Relaxed structures from a DFT study of Bi on N's site in free-standing monolayer h-BN

They can include metastable forms and reference structures, such as a clean host or a free molecule. Learned potentials proposed many of the starting structures, and made any amorphous part.

A slab (B81BiN80, charge +1, net moment 1 μB), relaxed in rev-vdW-DF2:
162
Lattice="22.5838 0 0 -11.2919 19.5581 0 0 0 16" pbc="T T F"
B 12.543 0.001 6.635
N 12.546 1.449 6.635
B 11.292 2.175 6.639
N 11.295 3.623 6.637
B 10.041 4.349 6.643
N 10.041 5.797 6.641
B 8.788 6.522 6.645
N 8.787 7.97 6.641
B 7.533 8.694 6.641
N 5.02 10.141 6.645
N 7.531 10.143 6.638
B 6.275 10.864 6.636
N 3.763 12.312 6.636
N 6.274 12.313 6.636
B 2.507 13.036 6.645
B 5.018 13.035 6.632
N 2.507 14.485 6.633
N 5.018 14.486 6.637
B 1.251 15.21 6.645
B 3.761 15.209 6.633
N 1.252 16.66 6.637
N 3.763 16.66 6.64
B 2.505 17.384 6.634
N -0.003 18.834 6.647
N 2.508 18.834 6.636
B 10.036 0.001 6.671
B 15.049 0 6.668
N 10.038 1.45 6.657
N 15.054 1.449 6.679
N 7.531 1.451 6.74
B 8.787 2.176 6.682
B 13.797 2.175 6.655
B 16.298 2.175 6.746
N 8.786 3.624 6.663
N 13.804 3.623 6.665
B 12.547 4.349 6.651
B 15.053 4.349 6.712
B 7.536 4.351 6.689
N 5.026 5.799 6.748
N 7.533 5.798 6.665
N 12.55 5.797 6.661
N 15.059 5.795 6.724
B 6.282 6.524 6.683
B 11.295 6.522 6.652
B 13.802 6.522 6.695
N 3.767 7.969 6.719
N 6.277 7.97 6.655
N 11.295 7.97 6.664
N 13.804 7.969 6.711
B 2.512 8.691 6.743
B 5.024 8.694 6.668
B 10.041 8.694 6.656
B 12.549 8.694 6.696
B 15.056 8.693 6.746
N 2.509 10.137 6.695
N 10.04 10.143 6.671
N 12.549 10.143 6.72
B 1.254 10.863 6.709
B 3.764 10.863 6.655
B 8.785 10.865 6.659
B 11.294 10.865 6.709
N -1.256 12.311 6.731
N 1.253 12.31 6.676
N 8.785 12.315 6.679
N 11.294 12.316 6.746
B -0.002 13.036 6.692
B 7.528 13.034 6.664
B 10.039 13.035 6.733
N -2.513 14.488 6.743
N -0.003 14.486 6.674
N 7.528 14.485 6.69
B -1.258 15.211 6.702
B 6.27 15.206 6.674
N -1.259 16.661 6.692
N 6.272 16.659 6.709
B -2.512 17.386 6.732
B -0.003 17.385 6.656
B 5.013 17.381 6.682
N -2.513 18.835 6.719
N 5.017 18.833 6.705
B 7.529 0.003 6.769
N 17.556 1.447 6.821
B 6.286 2.179 6.795
N 6.281 3.626 6.756
N 16.313 3.622 6.762
B 17.558 4.35 6.848
B 5.036 4.356 6.816
N 17.568 5.793 6.835
B 3.776 6.527 6.778
B 16.309 6.521 6.774
N -3.761 7.963 6.838
N 1.257 7.961 6.826
N 16.313 7.967 6.772
B -5.018 8.692 6.798
B -2.508 8.689 6.836
B 0.003 8.69 6.823
N -5.018 10.139 6.79
N -2.508 10.135 6.794
N 0 10.134 6.761
N 15.057 10.142 6.763
B -6.273 10.866 6.784
B -3.764 10.864 6.787
B -1.255 10.863 6.762
B 13.802 10.866 6.757
N -6.275 12.316 6.802
N -3.766 12.313 6.778
N 13.801 12.317 6.793
B -7.528 13.039 6.82
B -5.02 13.04 6.799
B -2.511 13.038 6.75
B 12.547 13.036 6.799
N -5.023 14.491 6.817
N 10.038 14.489 6.785
B -3.766 15.213 6.783
B 8.779 15.2 6.763
N -3.769 16.664 6.789
N 8.776 16.653 6.835
B 7.518 17.373 6.806
B 6.258 19.555 6.8
N 5.03 1.455 6.912
N 2.52 5.801 6.893
B -3.766 6.519 6.881
B 1.264 6.521 6.926
N -1.251 7.957 6.876
N -7.531 14.492 6.868
N 12.546 14.49 6.865
B -8.783 15.21 6.912
B -6.275 15.215 6.866
B 11.291 15.203 6.875
N -6.281 16.669 6.91
B -5.019 17.389 6.855
N -5.023 18.839 6.857
N 7.52 18.829 6.885
B 5.025 0.008 6.952
B 18.783 2.176 6.966
N 3.784 3.633 6.974
N 18.819 3.619 6.972
B 2.543 4.372 7.044
N -2.506 5.788 6.981
B -1.25 6.517 6.972
N -8.787 16.667 7.012
N 11.289 16.661 6.996
B -7.528 17.39 7.004
B 10.021 17.351 6.982
B 3.803 2.19 7.055
B 20.062 4.354 7.075
N 0.008 5.781 7.051
B 12.547 17.37 7.1
N -7.536 18.848 7.079
B 8.745 19.537 7.088
N 20.037 1.436 7.164
N 10.007 18.808 7.173
B 2.532 0.018 7.284
N -1.254 3.617 7.305
N 1.301 3.658 7.349
B 0.026 4.358 7.265
N -10.042 18.838 7.324
N 2.563 1.473 7.36
B 21.157 2.218 7.521
B 11.243 19.389 7.532
B 1.463 2.297 7.765
Bi -0.026 1.443 9.368

A slab (B81BiN80), relaxed in rev-vdW-DF2:
162
Lattice="22.5838 0 0 -11.2919 19.5581 0 0 0 16" pbc="T T F"
N 10.036 1.448 6.644
N 12.548 1.448 6.644
B 11.292 2.172 6.627
N 8.781 3.621 6.639
N 11.292 3.621 6.603
N 13.803 3.621 6.639
B 10.036 4.345 6.604
B 12.548 4.345 6.604
N 7.526 5.794 6.641
N 10.036 5.794 6.582
N 12.547 5.794 6.582
N 15.058 5.794 6.642
B 8.781 6.519 6.597
B 11.292 6.519 6.571
B 13.803 6.519 6.598
N 6.272 7.967 6.64
N 8.782 7.968 6.582
N 11.292 7.968 6.562
N 13.802 7.968 6.583
N 16.312 7.967 6.641
B 7.527 8.692 6.604
B 10.037 8.693 6.571
B 12.547 8.693 6.572
B 15.057 8.692 6.605
N -5.018 10.14 6.647
N 5.018 10.14 6.646
N 7.527 10.142 6.604
N 10.037 10.142 6.583
N 12.547 10.142 6.583
N 15.057 10.142 6.605
B -6.273 10.866 6.629
B 6.273 10.866 6.628
B 8.782 10.867 6.605
B 11.292 10.867 6.599
B 13.802 10.867 6.606
N -6.273 12.316 6.647
N 6.274 12.316 6.646
N 8.783 12.316 6.641
N 11.292 12.316 6.643
N 13.801 12.316 6.642
B 7.523 0 6.739
B 10.036 0 6.662
B 12.548 0 6.662
B 15.06 0 6.739
N 7.526 1.449 6.723
N 15.058 1.449 6.723
B 8.781 2.172 6.665
B 13.803 2.173 6.665
B 7.526 4.345 6.674
B 15.058 4.345 6.674
B 6.271 6.518 6.675
B 16.312 6.518 6.675
N -3.763 7.966 6.725
N 3.763 7.966 6.725
B -5.017 8.691 6.667
B -2.507 8.688 6.741
B 2.507 8.688 6.741
B 5.017 8.691 6.667
N -2.508 10.138 6.694
N 0 10.137 6.72
N 2.508 10.138 6.694
B -3.763 10.864 6.664
B -1.254 10.863 6.694
B 1.254 10.863 6.694
B 3.763 10.864 6.664
N -3.764 12.314 6.659
N -1.255 12.313 6.67
N 1.255 12.313 6.67
N 3.764 12.314 6.658
B -7.528 13.041 6.668
B -5.019 13.04 6.664
B -2.51 13.039 6.665
B 0 13.038 6.667
B 2.51 13.039 6.665
B 5.019 13.04 6.663
B 7.528 13.041 6.667
B 10.037 13.041 6.676
B 12.546 13.041 6.676
N -7.529 14.489 6.725
N -5.021 14.49 6.694
N -2.511 14.488 6.67
N 0 14.488 6.661
N 2.511 14.488 6.669
N 5.021 14.49 6.693
N 7.529 14.489 6.724
B -6.276 15.216 6.741
B -3.766 15.213 6.694
B -1.255 15.212 6.667
B 1.255 15.212 6.666
B 3.766 15.213 6.693
B 6.276 15.216 6.739
N -3.767 16.663 6.719
N -1.256 16.661 6.669
N 1.256 16.661 6.669
N 3.767 16.663 6.717
B -2.511 17.386 6.693
B 0 17.385 6.664
B 2.512 17.386 6.692
N -2.513 18.835 6.692
N 0 18.834 6.657
N 2.513 18.835 6.692
B 6.273 2.173 6.789
B 16.311 2.173 6.789
N 6.272 3.622 6.757
N 16.312 3.622 6.757
B 5.019 4.346 6.829
B 17.565 4.346 6.829
N 5.018 5.794 6.757
N 17.566 5.794 6.758
B -3.764 6.519 6.791
B 3.764 6.519 6.79
N -1.253 7.962 6.81
N 1.253 7.962 6.81
B 0 8.689 6.782
N 10.038 14.489 6.758
N 12.546 14.489 6.759
B -8.783 15.212 6.791
B 8.783 15.212 6.79
B 11.292 15.212 6.83
N -6.278 16.665 6.809
N 6.278 16.665 6.808
B -5.022 17.387 6.781
B 5.022 17.387 6.78
N -5.025 18.836 6.808
N 5.025 18.836 6.807
B 5.014 0.001 6.921
B 17.57 0.001 6.92
N 5.021 1.45 6.906
N 17.562 1.45 6.906
N -2.511 5.797 6.907
N 2.511 5.797 6.907
B -1.253 6.515 6.922
B 1.254 6.515 6.922
N -8.782 16.658 6.907
N 8.782 16.658 6.906
B -7.531 17.388 6.921
B 7.531 17.388 6.92
N 3.771 3.626 6.994
N 18.812 3.626 6.994
N 0 5.785 7.04
N 11.292 16.652 6.994
N -7.536 18.839 7.039
N 7.536 18.839 7.038
B 3.78 2.176 7.066
B 18.804 2.176 7.066
B 2.52 4.359 7.067
B 20.064 4.359 7.067
B 10.032 17.37 7.066
B 12.552 17.37 7.067
B 0 4.353 7.295
B -8.776 19.555 7.295
B 8.776 19.555 7.294
N 2.549 1.46 7.368
N 20.035 1.46 7.367
N -1.284 3.651 7.368
N 1.284 3.651 7.368
N -10.027 18.794 7.368
N 10.027 18.794 7.368
B 1.435 2.277 7.805
B 21.149 2.277 7.804
B 11.292 19.35 7.804
Bi 0 1.449 9.438

A slab (B81BiN80, charge -1, net moment 1 μB), relaxed in rev-vdW-DF2:
162
Lattice="22.5838 0 0 -11.2919 19.5581 0 0 0 16" pbc="T T F"
B 10.035 -0.001 6.645
B 12.549 -0.001 6.643
B 11.292 2.171 6.649
N 11.292 3.621 6.649
N 10.036 5.794 6.644
N 12.548 5.794 6.643
B 8.779 6.517 6.649
B 11.292 6.518 6.636
B 13.805 6.517 6.649
N 6.271 7.966 6.649
N 8.781 7.968 6.631
N 11.292 7.968 6.625
N 13.803 7.968 6.632
N 16.313 7.966 6.65
B -5.014 8.689 6.647
B 5.014 8.689 6.645
B 7.524 8.691 6.631
B 10.036 8.693 6.625
B 12.548 8.693 6.625
B 15.059 8.692 6.632
N -5.017 10.14 6.619
N -2.508 10.14 6.622
N 0 10.14 6.627
N 2.508 10.14 6.621
N 5.017 10.14 6.618
N 7.527 10.142 6.62
N 10.037 10.143 6.626
N 12.547 10.143 6.626
N 15.057 10.142 6.621
B -6.272 10.867 6.619
B -3.762 10.864 6.612
B -1.254 10.863 6.612
B 1.254 10.863 6.612
B 3.762 10.864 6.611
B 6.272 10.867 6.618
B 8.782 10.869 6.63
B 11.292 10.871 6.638
B 13.802 10.869 6.631
N -6.273 12.316 6.625
N -3.764 12.315 6.603
N -1.255 12.314 6.593
N 1.255 12.314 6.592
N 3.764 12.315 6.602
N 6.273 12.316 6.624
B -5.019 13.041 6.621
B -2.509 13.039 6.598
B 0 13.038 6.591
B 2.509 13.039 6.598
B 5.019 13.041 6.62
N -5.019 14.489 6.642
N -2.509 14.488 6.604
N 0 14.488 6.591
N 2.509 14.488 6.603
N 5.019 14.489 6.641
B -3.765 15.214 6.634
B -1.255 15.212 6.602
B 1.255 15.212 6.601
B 3.765 15.214 6.633
N -1.255 16.661 6.614
N 1.255 16.661 6.613
B -2.511 17.385 6.643
B 0 17.385 6.617
B 2.511 17.385 6.64
N 0 18.833 6.629
B 7.522 -0.001 6.706
B 15.062 -0.001 6.702
N 7.525 1.447 6.713
N 10.036 1.448 6.653
N 12.548 1.448 6.651
N 15.059 1.447 6.709
B 8.777 2.171 6.679
B 13.807 2.171 6.676
N 8.78 3.62 6.675
N 13.804 3.62 6.673
B 7.52 4.342 6.702
B 10.035 4.344 6.654
B 12.549 4.344 6.653
B 15.064 4.342 6.701
N 5.015 5.792 6.745
N 7.525 5.793 6.678
N 15.059 5.793 6.678
N 17.569 5.792 6.745
B -3.755 6.512 6.746
B 3.755 6.512 6.745
B 6.266 6.515 6.688
B 16.318 6.515 6.688
N -3.761 7.965 6.678
N -1.253 7.966 6.711
N 1.253 7.966 6.71
N 3.761 7.965 6.677
B -2.505 8.687 6.668
B 0 8.688 6.683
B 2.505 8.687 6.667
N 8.783 12.318 6.651
N 11.292 12.318 6.668
N 13.801 12.318 6.652
B -7.529 13.045 6.656
B 7.529 13.045 6.655
B 10.038 13.048 6.688
B 12.546 13.048 6.688
N -7.529 14.492 6.696
N 7.529 14.492 6.696
B -6.275 15.218 6.692
B 6.275 15.218 6.691
N -6.274 16.663 6.744
N -3.764 16.661 6.659
N 3.764 16.661 6.656
N 6.274 16.663 6.742
B -5.022 17.387 6.719
B 5.022 17.387 6.716
N -5.021 18.833 6.749
N -2.511 18.833 6.658
N 2.511 18.833 6.655
N 5.021 18.833 6.746
B 5.01 -0.001 6.848
B 17.574 -0.001 6.845
N 17.569 1.447 6.849
B 6.263 2.169 6.772
B 16.321 2.169 6.769
N 6.269 3.62 6.76
N 16.314 3.62 6.758
B 5.006 4.339 6.813
B 17.578 4.339 6.812
N -2.505 5.793 6.825
N 2.505 5.793 6.825
B -1.249 6.512 6.814
B 1.249 6.512 6.813
N 10.037 14.492 6.752
N 12.546 14.492 6.752
B -8.785 15.224 6.763
B 8.785 15.223 6.763
B 11.292 15.226 6.816
N -8.782 16.665 6.849
N 8.782 16.665 6.849
B -7.531 17.393 6.845
B 7.531 17.393 6.844
N 5.015 1.446 6.852
N 3.763 3.622 6.939
N 18.821 3.622 6.938
N 0 5.794 6.905
N 11.292 16.661 6.949
N -7.529 18.834 6.936
N 7.529 18.834 6.935
B 3.752 2.165 6.988
B 18.832 2.165 6.987
B -2.496 4.34 6.975
B 2.496 4.34 6.975
B -10.036 17.399 6.993
B 10.036 17.399 6.993
B 2.507 0.002 7.143
B 20.077 0.001 7.142
B 0 4.345 7.121
N 2.522 1.449 7.21
N 20.062 1.449 7.21
N -1.26 3.635 7.199
N 1.26 3.635 7.199
N -10.03 18.822 7.217
N 10.03 18.822 7.217
B 1.33 2.22 7.607
B 21.253 2.22 7.607
B 11.292 19.47 7.618
Bi 0 1.458 9.409
